Relaxed surfaces of Mn2GeO4 (Imma)

Miller indices refer to the conventional cell with roughly a = 6.0 Å, b = 12.1 Å, c = 8.8 Å. A slab's termination, or an adsorbate's site, needn't be the most stable one. Unless it was free, the lattice is the bulk crystal's, which may come from another functional.

A (001) slab with CO added as an adsorbate (1 C, 8 Ge, 16 Mn and 33 O atoms, net moment 2 μB), relaxed in r2SCAN with the first 32 atoms held:
58
Lattice="6.0158 0 0 0 12.0613 0 0 0 23.0216" pbc="T T F"
O 3.206 6.217 5.884
O 3.199 11.89 5.9
O 5.133 3.017 6.008
Mn 4.024 1.508 6.062
Mn 4.058 4.556 6.057
O 3.126 9.052 6.192
Ge 3.129 7.498 7.024
Ge 3.138 10.602 7.033
Mn 0.131 9.044 7.895
Mn 0.04 3.006 7.968
O 1.611 7.478 7.989
O 4.641 7.505 8.016
O 1.622 10.596 8.006
O 4.65 10.592 8.019
O 1.53 4.497 8.149
Mn 0.118 0.076 8.193
O 1.551 1.533 8.155
O 4.459 1.456 8.17
O 4.443 4.569 8.161
Mn 0.077 5.938 8.175
Ge 2.992 1.479 9.16
Ge 2.971 4.555 9.15
O 0.101 9.047 10.005
O 3.024 3.021 10.1
O 3.036 0.072 10.231
O 3.024 5.966 10.216
Mn 4.589 7.555 10.245
O 0.017 0.064 10.306
O 0.028 5.958 10.29
Mn 1.583 7.61 10.264
Mn 1.581 10.537 10.276
Mn 4.591 10.482 10.258
O 0.022 3.029 10.431
O 3.113 9.052 10.509
Ge 5.988 1.48 11.359
Ge 5.962 4.566 11.377
O 1.447 1.467 12.338
O 4.498 4.508 12.332
Mn 3.094 0.094 12.354
O 4.559 1.534 12.376
O 1.376 4.598 12.434
Mn 3.086 5.958 12.37
Mn 3.06 3.015 12.502
O 1.651 7.521 12.472
O 4.629 7.502 12.499
O 1.642 10.589 12.503
O 4.631 10.62 12.54
Mn 3.151 9.061 12.618
Ge 0.139 7.494 13.45
Ge 0.136 10.6 13.504
O 0.131 9.03 14.319
Mn 0.968 1.56 14.414
O 2.169 3.046 14.401
Mn 1.019 4.471 14.417
O 0.22 6.152 14.519
O 0.227 11.898 14.623
C 0.378 4.09 16.139
O 5.94 3.858 17.162

A (001) slab with CO added as an adsorbate (1 C, 8 Ge, 16 Mn and 33 O atoms, net moment 2 μB), relaxed in r2SCAN with the first 32 atoms held:
58
Lattice="6.0158 0 0 0 12.0613 0 0 0 23.0216" pbc="T T F"
O 3.206 6.217 5.884
O 3.199 11.89 5.9
O 5.133 3.017 6.008
Mn 4.024 1.508 6.062
Mn 4.058 4.556 6.057
O 3.126 9.052 6.192
Ge 3.129 7.498 7.024
Ge 3.138 10.602 7.033
Mn 0.131 9.044 7.895
Mn 0.04 3.006 7.968
O 1.611 7.478 7.989
O 4.641 7.505 8.016
O 1.622 10.596 8.006
O 4.65 10.592 8.019
O 1.53 4.497 8.149
Mn 0.118 0.076 8.193
O 1.551 1.533 8.155
O 4.459 1.456 8.17
O 4.443 4.569 8.161
Mn 0.077 5.938 8.175
Ge 2.992 1.479 9.16
Ge 2.971 4.555 9.15
O 0.101 9.047 10.005
O 3.024 3.021 10.1
O 3.036 0.072 10.231
O 3.024 5.966 10.216
Mn 4.589 7.555 10.245
O 0.017 0.064 10.306
O 0.028 5.958 10.29
Mn 1.583 7.61 10.264
Mn 1.581 10.537 10.276
Mn 4.591 10.482 10.258
O 0.017 3.019 10.418
O 3.115 9.059 10.513
Ge 5.986 1.481 11.359
Ge 5.957 4.558 11.365
Mn 3.098 0.099 12.348
O 1.444 1.47 12.342
O 4.499 4.502 12.319
O 4.553 1.536 12.371
O 1.384 4.568 12.389
Mn 3.123 5.979 12.42
Mn 3.057 3.025 12.473
O 1.655 7.539 12.465
O 4.639 7.526 12.508
O 1.645 10.602 12.51
Mn 3.154 9.071 12.619
O 4.637 10.628 12.551
Ge 0.151 7.519 13.444
Ge 0.141 10.61 13.511
O 0.146 9.043 14.334
Mn 1.045 1.527 14.421
O 2.154 3.058 14.429
Mn 1.41 4.726 14.371
O 0.225 6.137 14.476
O 0.232 11.904 14.638
C 2.582 5.446 15.659
O 3.33 5.915 16.383

A (001) slab (8 Ge, 16 Mn and 32 O atoms), relaxed in r2SCAN with the first 32 atoms held:
56
Lattice="6.0158 0 0 0 12.0613 0 0 0 23.0216" pbc="T T F"
O 3.206 6.217 5.884
O 3.199 11.89 5.9
O 5.133 3.017 6.008
Mn 4.024 1.508 6.062
Mn 4.058 4.556 6.057
O 3.126 9.052 6.192
Ge 3.129 7.498 7.024
Ge 3.138 10.602 7.033
Mn 0.131 9.044 7.895
Mn 0.04 3.006 7.968
O 1.611 7.478 7.989
O 4.641 7.505 8.016
O 1.622 10.596 8.006
O 4.65 10.592 8.019
O 1.53 4.497 8.149
Mn 0.118 0.076 8.193
O 1.551 1.533 8.155
O 4.459 1.456 8.17
O 4.443 4.569 8.161
Mn 0.077 5.938 8.175
Ge 2.992 1.479 9.16
Ge 2.971 4.555 9.15
O 0.101 9.047 10.005
O 3.024 3.021 10.1
O 3.036 0.072 10.231
O 3.024 5.966 10.216
Mn 4.589 7.555 10.245
O 0.017 0.064 10.306
O 0.028 5.958 10.29
Mn 1.583 7.61 10.264
Mn 1.581 10.537 10.276
Mn 4.591 10.482 10.258
O 0.016 3.01 10.421
O 3.11 9.045 10.517
Ge 5.981 1.475 11.371
Ge 6 4.552 11.362
Mn 3.086 0.093 12.347
Mn 3.126 5.954 12.329
O 1.436 1.462 12.36
O 4.539 1.534 12.373
O 4.558 4.497 12.365
O 1.451 4.575 12.352
Mn 3.05 3.025 12.549
O 1.643 7.5 12.503
O 4.632 7.495 12.517
O 1.634 10.586 12.505
O 4.62 10.614 12.534
Mn 3.14 9.048 12.626
Ge 0.132 7.491 13.49
Ge 0.122 10.594 13.498
O 0.119 9.04 14.332
Mn 1.051 1.478 14.461
O 2.128 3.013 14.51
Mn 1.02 4.522 14.462
O 0.193 6.201 14.621
O 0.202 11.875 14.637

A (001) slab (8 Ge, 16 Mn and 32 O atoms), relaxed in HSE06+D4 with the first 32 atoms held:
56
Lattice="6.0158 0 0 0 12.0613 0 0 0 23.0216" pbc="T T F"
O 3.206 6.217 5.884
O 3.199 11.89 5.9
O 5.133 3.017 6.008
Mn 4.024 1.508 6.062
Mn 4.058 4.556 6.057
O 3.126 9.052 6.192
Ge 3.129 7.498 7.024
Ge 3.138 10.602 7.033
Mn 0.131 9.044 7.895
Mn 0.04 3.006 7.968
O 1.611 7.478 7.989
O 4.641 7.505 8.016
O 1.622 10.596 8.006
O 4.65 10.592 8.019
O 1.53 4.497 8.149
Mn 0.118 0.076 8.193
O 1.551 1.533 8.155
O 4.459 1.456 8.17
O 4.443 4.569 8.161
Mn 0.077 5.938 8.175
Ge 2.992 1.479 9.16
Ge 2.971 4.555 9.15
O 0.101 9.047 10.005
O 3.024 3.021 10.1
O 3.036 0.072 10.231
O 3.024 5.966 10.216
Mn 4.589 7.555 10.245
O 0.017 0.064 10.306
O 0.028 5.958 10.29
Mn 1.583 7.61 10.264
Mn 1.581 10.537 10.276
Mn 4.591 10.482 10.258
O 0.018 3.01 10.424
O 3.106 9.045 10.513
Ge 6.002 4.554 11.349
Ge 5.986 1.473 11.358
Mn 3.094 0.091 12.338
O 1.436 1.459 12.34
O 1.448 4.575 12.331
Mn 3.124 5.951 12.32
O 4.557 1.537 12.364
O 4.573 4.495 12.356
Mn 3.047 3.022 12.533
O 1.627 7.492 12.504
O 4.623 7.49 12.507
O 1.619 10.593 12.507
O 4.614 10.613 12.523
Mn 3.124 9.046 12.62
Ge 0.116 7.488 13.474
Ge 0.108 10.595 13.482
O 0.102 9.04 14.3
Mn 1.029 1.466 14.443
Mn 1.003 4.537 14.439
O 2.105 3.012 14.506
O 0.16 6.211 14.61
O 0.169 11.866 14.624

A (001) slab with CO added as an adsorbate (1 C, 8 Ge, 16 Mn and 33 O atoms, net moment 2 μB), relaxed in HSE06+D4 with the first 32 atoms held:
58
Lattice="6.0158 0 0 0 12.0613 0 0 0 23.0216" pbc="T T F"
O 3.206 6.217 5.884
O 3.199 11.89 5.9
O 5.133 3.017 6.008
Mn 4.024 1.508 6.062
Mn 4.058 4.556 6.057
O 3.126 9.052 6.192
Ge 3.129 7.498 7.024
Ge 3.138 10.602 7.033
Mn 0.131 9.044 7.895
Mn 0.04 3.006 7.968
O 1.611 7.478 7.989
O 4.641 7.505 8.016
O 1.622 10.596 8.006
O 4.65 10.592 8.019
O 1.53 4.497 8.149
Mn 0.118 0.076 8.193
O 1.551 1.533 8.155
O 4.459 1.456 8.17
O 4.443 4.569 8.161
Mn 0.077 5.938 8.175
Ge 2.992 1.479 9.16
Ge 2.971 4.555 9.15
O 0.101 9.047 10.005
O 3.024 3.021 10.1
O 3.036 0.072 10.231
O 3.024 5.966 10.216
Mn 4.589 7.555 10.245
O 0.017 0.064 10.306
O 0.028 5.958 10.29
Mn 1.583 7.61 10.264
Mn 1.581 10.537 10.276
Mn 4.591 10.482 10.258
O 0.029 3.029 10.436
O 3.108 9.053 10.504
Ge 5.997 1.478 11.348
Ge 5.967 4.568 11.366
Mn 3.109 0.091 12.342
O 1.451 1.46 12.318
O 4.514 4.507 12.321
O 4.582 1.536 12.371
O 1.375 4.601 12.418
Mn 3.091 5.958 12.355
Mn 3.063 3.014 12.498
O 1.637 7.517 12.469
O 4.622 7.498 12.489
O 1.63 10.594 12.504
O 4.627 10.619 12.529
Mn 3.139 9.059 12.609
Ge 0.126 7.492 13.431
Ge 0.125 10.598 13.487
O 0.113 9.028 14.288
Mn 0.963 1.533 14.392
O 2.144 3.038 14.408
Mn 1.042 4.508 14.396
O 0.193 6.161 14.501
O 0.199 11.88 14.616
C 0.46 4.196 16.179
O 0.065 4.005 17.223

A (001) slab with CO added as an adsorbate (1 C, 8 Ge, 16 Mn and 33 O atoms, net moment 2 μB), relaxed in HSE06+D4 with the first 32 atoms held:
58
Lattice="6.0158 0 0 0 12.0613 0 0 0 23.0216" pbc="T T F"
O 3.206 6.217 5.884
O 3.199 11.89 5.9
O 5.133 3.017 6.008
Mn 4.024 1.508 6.062
Mn 4.058 4.556 6.057
O 3.126 9.052 6.192
Ge 3.129 7.498 7.024
Ge 3.138 10.602 7.033
Mn 0.131 9.044 7.895
Mn 0.04 3.006 7.968
O 1.611 7.478 7.989
O 4.641 7.505 8.016
O 1.622 10.596 8.006
O 4.65 10.592 8.019
O 1.53 4.497 8.149
Mn 0.118 0.076 8.193
O 1.551 1.533 8.155
O 4.459 1.456 8.17
O 4.443 4.569 8.161
Mn 0.077 5.938 8.175
Ge 2.992 1.479 9.16
Ge 2.971 4.555 9.15
O 0.101 9.047 10.005
O 3.024 3.021 10.1
O 3.036 0.072 10.231
O 3.024 5.966 10.216
Mn 4.589 7.555 10.245
O 0.017 0.064 10.306
O 0.028 5.958 10.29
Mn 1.583 7.61 10.264
Mn 1.581 10.537 10.276
Mn 4.591 10.482 10.258
O 0.019 3.019 10.421
O 3.111 9.058 10.507
Ge 5.997 1.478 11.345
Ge 5.956 4.56 11.352
Mn 3.113 0.094 12.341
O 1.452 1.465 12.318
O 4.505 4.502 12.303
O 4.584 1.537 12.372
O 1.372 4.568 12.375
Mn 3.114 5.974 12.394
Mn 3.059 3.019 12.465
O 1.639 7.532 12.463
O 4.633 7.514 12.501
O 1.634 10.602 12.509
O 4.633 10.624 12.538
Mn 3.142 9.066 12.61
Ge 0.138 7.512 13.432
Ge 0.131 10.61 13.495
O 0.129 9.041 14.303
Mn 0.976 1.547 14.385
O 2.135 3.059 14.422
Mn 1.371 4.716 14.353
O 0.219 6.151 14.476
O 0.207 11.897 14.62
C 2.572 5.434 15.656
O 3.33 5.882 16.369

A (001) slab (12 Ge, 24 Mn and 48 O atoms, net moment 0.1 μB), relaxed in r2SCAN+U with the first 30 atoms held:
84
Lattice="6.0365 0 0 0 12.1065 0 0 0 27.4921" pbc="T T F"
O 3.018 3.027 11.527
O 0 9.08 11.579
Mn 1.509 1.546 11.843
Mn 4.527 1.567 11.843
Mn 1.509 4.487 11.843
Mn 4.527 4.507 11.843
O 0.002 6.155 11.811
O 6.035 12.005 11.811
O 3.016 6.155 11.875
O 3.02 12.005 11.875
O 3.018 9.08 12.107
O 0 3.027 12.159
Ge 3.013 7.496 13.015
Ge 3.024 10.664 13.015
Mn 0 9.08 13.759
Mn 0.018 0 14.036
Mn 6.019 6.053 14.036
O 1.555 7.542 14
O 4.47 7.549 14.002
O 1.566 10.611 14.002
O 4.481 10.618 14
O 1.566 1.496 14.071
O 4.481 1.489 14.073
O 1.555 4.565 14.073
O 4.47 4.557 14.071
Mn 0 3.027 14.313
Ge 3.024 1.443 15.058
Ge 3.013 4.611 15.058
O 0 9.08 15.914
O 3.018 3.027 15.965
O 0 9.08 7.309
Mn 1.47 7.593 7.546
Mn 4.558 7.588 7.548
Mn 1.479 10.572 7.548
Mn 4.567 10.566 7.546
O 6.032 6.096 7.593
O 3.017 6.47 7.555
O 3.018 9.08 7.562
O 3.02 11.69 7.555
O 0.004 12.064 7.593
O 0 3.027 7.67
Ge 6.032 1.461 8.548
Ge 0.005 4.592 8.548
Mn 3.018 3.027 9.417
Mn 2.999 0.014 9.593
O 1.464 1.513 9.559
O 4.56 1.505 9.551
O 1.476 4.549 9.551
O 4.572 4.54 9.559
Mn 3.038 6.039 9.593
O 1.472 7.587 9.721
O 4.577 7.596 9.725
O 1.46 10.564 9.725
O 4.565 10.573 9.721
Mn 3.018 9.08 9.976
Ge 0.007 7.505 10.685
Ge 6.03 10.655 10.685
O 3.019 0.07 16.158
O 3.018 5.983 16.158
Mn 1.503 7.602 16.227
Mn 4.54 7.578 16.232
Mn 1.496 10.582 16.232
Mn 4.534 10.558 16.227
O 0.002 0.078 16.286
O 6.034 5.975 16.286
O 3.018 9.08 16.434
O 0 3.027 16.474
Ge 6.035 1.46 17.43
Ge 0.002 4.593 17.43
Mn 3.018 3.027 18.125
Mn 3.013 0.099 18.342
O 1.505 1.518 18.322
O 4.528 1.517 18.321
O 1.509 4.537 18.321
O 4.532 4.535 18.322
Mn 3.024 5.954 18.342
O 1.535 7.569 18.445
O 4.502 10.59 18.445
O 4.489 7.575 18.463
Mn 3.018 9.08 18.543
O 1.548 10.585 18.463
Ge 0 7.498 19.481
Ge 0 10.661 19.481
O 0 9.08 20.346

A (001) slab (12 Ge, 24 Mn and 48 O atoms, net moment 0.7 μB), relaxed in r2SCAN+U with the first 30 atoms held:
84
Lattice="6.0365 0 0 0 12.1065 0 0 0 27.4921" pbc="T T F"
O 3.018 3.027 11.527
O 0 9.08 11.579
Mn 1.509 1.546 11.843
Mn 4.527 1.567 11.843
Mn 1.509 4.487 11.843
Mn 4.527 4.507 11.843
O 0.002 6.155 11.811
O 6.035 12.005 11.811
O 3.016 6.155 11.875
O 3.02 12.005 11.875
O 3.018 9.08 12.107
O 0 3.027 12.159
Ge 3.013 7.496 13.015
Ge 3.024 10.664 13.015
Mn 0 9.08 13.759
Mn 0.018 0 14.036
Mn 6.019 6.053 14.036
O 1.555 7.542 14
O 4.47 7.549 14.002
O 1.566 10.611 14.002
O 4.481 10.618 14
O 1.566 1.496 14.071
O 4.481 1.489 14.073
O 1.555 4.565 14.073
O 4.47 4.557 14.071
Mn 0 3.027 14.313
Ge 3.024 1.443 15.058
Ge 3.013 4.611 15.058
O 0 9.08 15.914
O 3.018 3.027 15.965
O 0 9.08 7.3
Mn 1.469 7.595 7.544
Mn 4.558 7.588 7.545
Mn 1.479 10.572 7.545
Mn 4.567 10.565 7.544
O 6.033 6.093 7.594
O 3.015 6.469 7.556
O 3.018 9.08 7.561
O 3.022 11.691 7.556
O 0.003 12.067 7.594
O 0 3.027 7.674
Ge 6.031 1.461 8.551
Ge 0.005 4.592 8.551
Mn 3.018 3.027 9.414
Mn 2.998 0.013 9.591
O 1.464 1.514 9.563
O 4.56 1.505 9.556
O 1.476 4.548 9.556
O 4.573 4.54 9.563
Mn 3.039 6.04 9.591
O 1.472 7.586 9.721
O 4.577 7.596 9.725
O 1.46 10.564 9.725
O 4.564 10.573 9.721
Mn 3.018 9.08 9.975
Ge 0.007 7.506 10.685
Ge 6.029 10.654 10.685
O 3.022 0.063 16.149
O 3.014 5.99 16.149
Mn 1.505 7.608 16.233
Mn 4.536 7.578 16.232
Mn 1.501 10.582 16.232
Mn 4.531 10.552 16.233
O 6.026 0.056 16.298
O 0.011 5.997 16.298
O 3.018 9.08 16.333
O 0 3.027 16.494
Ge 6.028 1.446 17.441
Ge 0.008 4.607 17.441
Mn 3.018 3.027 18.122
O 1.521 1.497 18.301
O 4.501 1.497 18.305
O 1.535 4.556 18.305
O 4.515 4.556 18.301
Mn 3.005 0.056 18.353
Mn 3.032 5.997 18.353
O 1.66 7.64 18.425
O 4.392 7.646 18.414
O 1.645 10.514 18.414
O 4.377 10.52 18.425
Mn 3.018 9.08 18.489
Ge 0.003 7.438 19.536
Ge 6.034 10.722 19.536
O 0 9.08 20.251

A (001) slab (12 Ge, 24 Mn and 48 O atoms), relaxed in r2SCAN+U:
84
Lattice="6.0365 0 0 0 12.1065 0 0 0 27.4404" pbc="T T F"
O 3.172 6.262 7.125
O 3.169 11.908 7.133
O 5.119 3.03 7.237
Mn 4.022 1.484 7.299
Mn 4.035 4.587 7.299
O 3.106 9.083 7.452
Ge 3.111 7.528 8.28
Ge 3.12 10.636 8.283
Mn 0.095 9.078 9.138
Mn 0.022 3.023 9.216
O 1.594 7.505 9.246
O 4.619 7.524 9.271
O 1.605 10.641 9.256
O 4.63 10.641 9.267
O 1.565 1.545 9.389
O 4.474 1.456 9.414
O 1.548 4.512 9.39
O 4.459 4.594 9.41
Mn 0.108 0.077 9.463
Mn 0.076 5.968 9.454
Ge 3.001 1.455 10.392
Ge 2.984 4.6 10.39
O 0.059 9.08 11.242
O 3.05 3.028 11.303
O 3.035 0.09 11.505
O 3.024 5.965 11.503
Mn 1.558 7.625 11.535
Mn 4.569 7.585 11.519
Mn 4.572 10.544 11.52
Mn 1.561 10.565 11.538
O 0.037 0.097 11.59
O 0.037 5.955 11.586
O 0.023 3.027 11.763
O 3.072 9.079 11.81
Ge 0.029 1.476 12.694
Ge 0.038 4.579 12.692
Mn 3.063 3.028 13.463
Mn 3.037 0 13.72
O 1.491 1.506 13.682
O 4.611 1.49 13.689
O 1.497 4.556 13.681
O 4.619 4.558 13.69
Mn 3.067 6.053 13.72
O 4.619 7.549 13.75
O 1.497 7.55 13.759
O 1.491 10.601 13.758
O 4.611 10.616 13.751
Mn 3.063 9.078 13.977
Ge 0.038 7.527 14.748
Ge 0.029 10.631 14.747
O 3.072 3.027 15.631
O 0.023 9.08 15.677
O 0.037 12.01 15.85
Mn 1.561 1.541 15.902
Mn 4.572 1.562 15.92
Mn 1.558 4.481 15.905
Mn 4.569 4.521 15.922
O 3.024 6.142 15.938
O 0.037 6.151 15.855
O 3.035 12.016 15.936
O 3.05 9.078 16.138
O 0.059 3.026 16.199
Ge 3.001 10.651 17.049
Ge 2.984 7.507 17.051
Mn 0.076 6.138 17.986
O 4.459 7.513 18.031
O 4.474 10.651 18.026
Mn 0.108 12.029 17.978
O 1.548 7.595 18.05
O 1.565 10.562 18.051
O 1.605 1.465 18.184
O 4.63 1.466 18.173
O 1.594 4.601 18.194
O 4.619 4.583 18.169
Mn 0.022 9.084 18.224
Mn 0.095 3.028 18.302
Ge 3.12 1.47 19.157
Ge 3.111 4.579 19.16
O 3.106 3.024 19.989
Mn 4.035 7.519 20.141
Mn 4.022 10.623 20.141
O 5.119 9.076 20.203
O 3.169 0.198 20.307
O 3.172 5.845 20.315

A (001) slab (12 Ge, 24 Mn and 48 O atoms, net moment 1.7 μB), relaxed in r2SCAN+U with the first 28 atoms held:
84
Lattice="6.0365 0 0 0 12.1065 0 0 0 26.6958" pbc="T T F"
Mn 3.018 3.027 11.527
Mn 3.001 0 11.804
O 1.452 1.496 11.769
O 4.574 1.489 11.767
O 1.463 4.565 11.767
O 4.584 4.557 11.769
Mn 3.036 6.053 11.804
O 1.463 7.542 11.84
O 4.584 7.549 11.839
O 1.452 10.611 11.839
O 4.574 10.618 11.84
Mn 3.018 9.08 12.081
Ge 0.006 7.496 12.825
Ge 6.031 10.664 12.825
O 3.018 3.027 13.681
O 0 9.08 13.733
Mn 1.509 1.546 13.997
Mn 4.527 1.567 13.997
Mn 1.509 4.487 13.997
Mn 4.527 4.507 13.997
O 0.002 6.155 13.965
O 3.016 6.155 14.03
O 3.02 12.005 14.03
O 6.035 12.005 13.965
O 0 3.027 14.313
O 3.018 9.08 14.262
Ge 3.013 7.496 15.169
Ge 3.024 10.664 15.169
Mn 0 9.08 7.438
O 4.627 1.4 7.532
O 1.41 4.653 7.532
Mn 6.007 6.137 7.54
O 4.821 7.57 7.499
O 1.215 10.59 7.499
Mn 0.029 12.023 7.54
O 1.468 1.379 7.551
O 4.568 4.674 7.551
O 1.204 7.554 7.604
O 4.833 10.605 7.604
Mn 0 3.027 7.738
Ge 3.052 1.378 8.361
Ge 2.985 4.675 8.361
O 3.018 3.027 9.216
O 3.094 0.047 9.562
O 2.942 6.006 9.562
Mn 1.473 7.635 9.627
Mn 4.463 7.56 9.579
O 0 9.08 9.625
Mn 4.563 10.525 9.627
Mn 1.573 10.6 9.579
O 0.02 0.063 9.729
O 6.016 5.99 9.729
O 0 3.027 9.891
O 3.018 9.08 9.922
Ge 6.031 1.447 10.793
Ge 0.005 4.606 10.793
Mn 0 9.08 15.927
Mn 0.019 0.018 16.183
O 1.564 1.48 16.216
O 4.483 1.471 16.219
O 1.554 4.583 16.219
O 4.473 4.573 16.216
Mn 6.018 6.035 16.183
O 1.554 7.564 16.158
O 4.474 7.569 16.156
O 1.562 10.591 16.156
O 4.482 10.596 16.158
Mn 0 3.027 16.474
Ge 3.023 1.466 17.226
Ge 3.013 4.587 17.226
O 3.018 3.027 18.103
O 0 9.08 18.186
O 3.016 0.09 18.325
O 3.021 5.964 18.325
Mn 1.59 7.592 18.325
Mn 4.451 7.584 18.318
Mn 1.586 10.576 18.318
Mn 4.447 10.568 18.325
O 6.03 0.023 18.433
O 0.007 6.03 18.433
O 0 3.027 18.618
O 3.018 9.08 18.705
Ge 6.029 1.398 19.593
Ge 0.008 4.655 19.593

A (120) slab (20 Ge, 40 Mn and 80 O atoms, net moment 4 μB), relaxed in r2SCAN+U:
140
Lattice="8.7736 0 0 0 17.0976 0 0 0 24.8744" pbc="T T F"
Ge 5.866 1.681 7.207
Ge 2.927 10.202 7.224
O 2.211 11.959 8.043
O 6.57 3.427 8.059
O 4.329 2.093 8.166
Mn 2.27 6.377 8.244
O 4.434 6.522 8.185
O 0.256 6.814 8.224
O 4.448 10.631 8.188
Mn 6.534 10.746 8.233
O 4.343 15.072 8.183
O 8.473 15.388 8.232
Mn 8.768 0.078 8.326
O 6.78 0.307 8.294
Mn 2.251 2.196 8.251
O 2.562 4.304 8.292
Mn 4.669 4.405 8.289
Mn 8.77 8.596 8.316
O 1.992 8.814 8.312
O 6.21 12.84 8.306
Mn 4.105 12.955 8.295
Mn 6.497 14.894 8.256
O 0.165 2.018 8.39
O 6.716 8.526 8.374
O 8.614 10.543 8.373
O 2.057 17.067 8.371
Ge 5.456 7.56 9.152
Ge 3.318 16.107 9.15
Ge 7.75 2.995 9.286
Ge 1.025 11.528 9.267
O 8.646 4.209 10.203
Mn 8.5 6.377 10.168
O 0.131 12.755 10.173
Mn 0.282 14.932 10.162
Mn 4.4 2.109 10.269
Mn 2.188 4.287 10.294
O 6.334 6.366 10.276
O 4.447 8.52 10.262
Mn 4.372 10.675 10.298
Mn 6.579 12.819 10.318
O 2.444 14.917 10.276
O 4.327 17.064 10.261
Mn 6.57 17.062 10.332
O 6.678 2.073 10.446
O 4.457 4.265 10.42
O 2.008 6.42 10.431
Mn 2.204 8.498 10.35
O 2.096 10.615 10.432
O 4.318 12.825 10.42
O 6.752 14.972 10.429
O 0.008 0.052 10.465
O 2.171 2.11 10.479
O 8.769 8.598 10.461
O 6.605 10.656 10.471
Ge 1.015 1.144 11.391
Ge 5.438 5.295 11.438
Ge 7.756 9.685 11.383
Ge 3.34 13.854 11.448
O 6.555 4.278 12.39
Mn 2.177 6.412 12.418
O 4.439 6.367 12.414
O 8.713 6.372 12.411
O 2.43 8.537 12.437
Mn 4.692 8.537 12.437
O 6.823 8.537 12.437
Mn 0.003 12.803 12.414
O 2.22 12.837 12.387
O 0.058 14.913 12.402
O 4.341 14.922 12.424
Mn 6.592 14.975 12.407
O 1.947 17.086 12.437
Mn 4.075 17.086 12.437
O 6.354 17.086 12.437
Mn 6.592 2.098 12.467
O 0.058 2.161 12.472
O 4.341 2.152 12.451
O 2.22 4.237 12.487
Mn 0.003 4.271 12.46
Mn 2.177 10.661 12.456
O 4.439 10.707 12.461
O 8.713 10.702 12.464
O 6.555 12.796 12.485
Ge 3.34 3.22 13.427
Ge 5.438 11.779 13.437
Ge 7.756 7.389 13.491
Ge 1.015 15.929 13.484
O 6.752 2.102 14.446
O 6.605 6.417 14.403
O 2.096 6.458 14.443
O 8.769 8.476 14.413
O 2.008 10.654 14.444
O 2.171 14.964 14.396
O 6.678 15.001 14.429
O 0.008 17.022 14.409
Mn 6.57 0.012 14.542
O 4.318 4.249 14.454
Mn 2.204 8.576 14.524
O 4.457 12.809 14.454
O 4.327 0.01 14.614
O 2.444 2.157 14.599
Mn 6.579 4.254 14.557
Mn 4.372 6.399 14.576
O 4.447 8.554 14.612
O 6.334 10.708 14.599
Mn 2.188 12.787 14.581
Mn 4.4 14.965 14.606
Mn 0.282 2.142 14.713
O 0.131 4.319 14.702
Mn 8.5 10.697 14.706
O 8.646 12.865 14.671
Ge 1.025 5.546 15.607
Ge 7.75 14.079 15.588
Ge 3.318 0.967 15.724
Ge 5.456 9.514 15.722
O 2.057 0.007 16.503
O 8.614 6.531 16.502
O 6.716 8.548 16.5
O 0.165 15.056 16.484
Mn 8.768 16.996 16.549
O 8.473 1.686 16.643
Mn 6.497 2.18 16.619
Mn 4.105 4.119 16.58
O 6.21 4.234 16.568
Mn 6.534 6.328 16.642
O 1.992 8.26 16.562
Mn 8.77 8.478 16.559
Mn 2.27 10.697 16.63
Mn 4.669 12.669 16.585
O 2.562 12.77 16.582
Mn 2.251 14.878 16.623
O 6.78 16.767 16.58
O 4.343 2.002 16.692
O 4.448 6.443 16.687
O 0.256 10.26 16.651
O 4.434 10.552 16.689
O 4.329 14.981 16.708
O 2.211 5.115 16.832
O 6.57 13.647 16.815
Ge 2.927 6.872 17.65
Ge 5.866 15.393 17.667
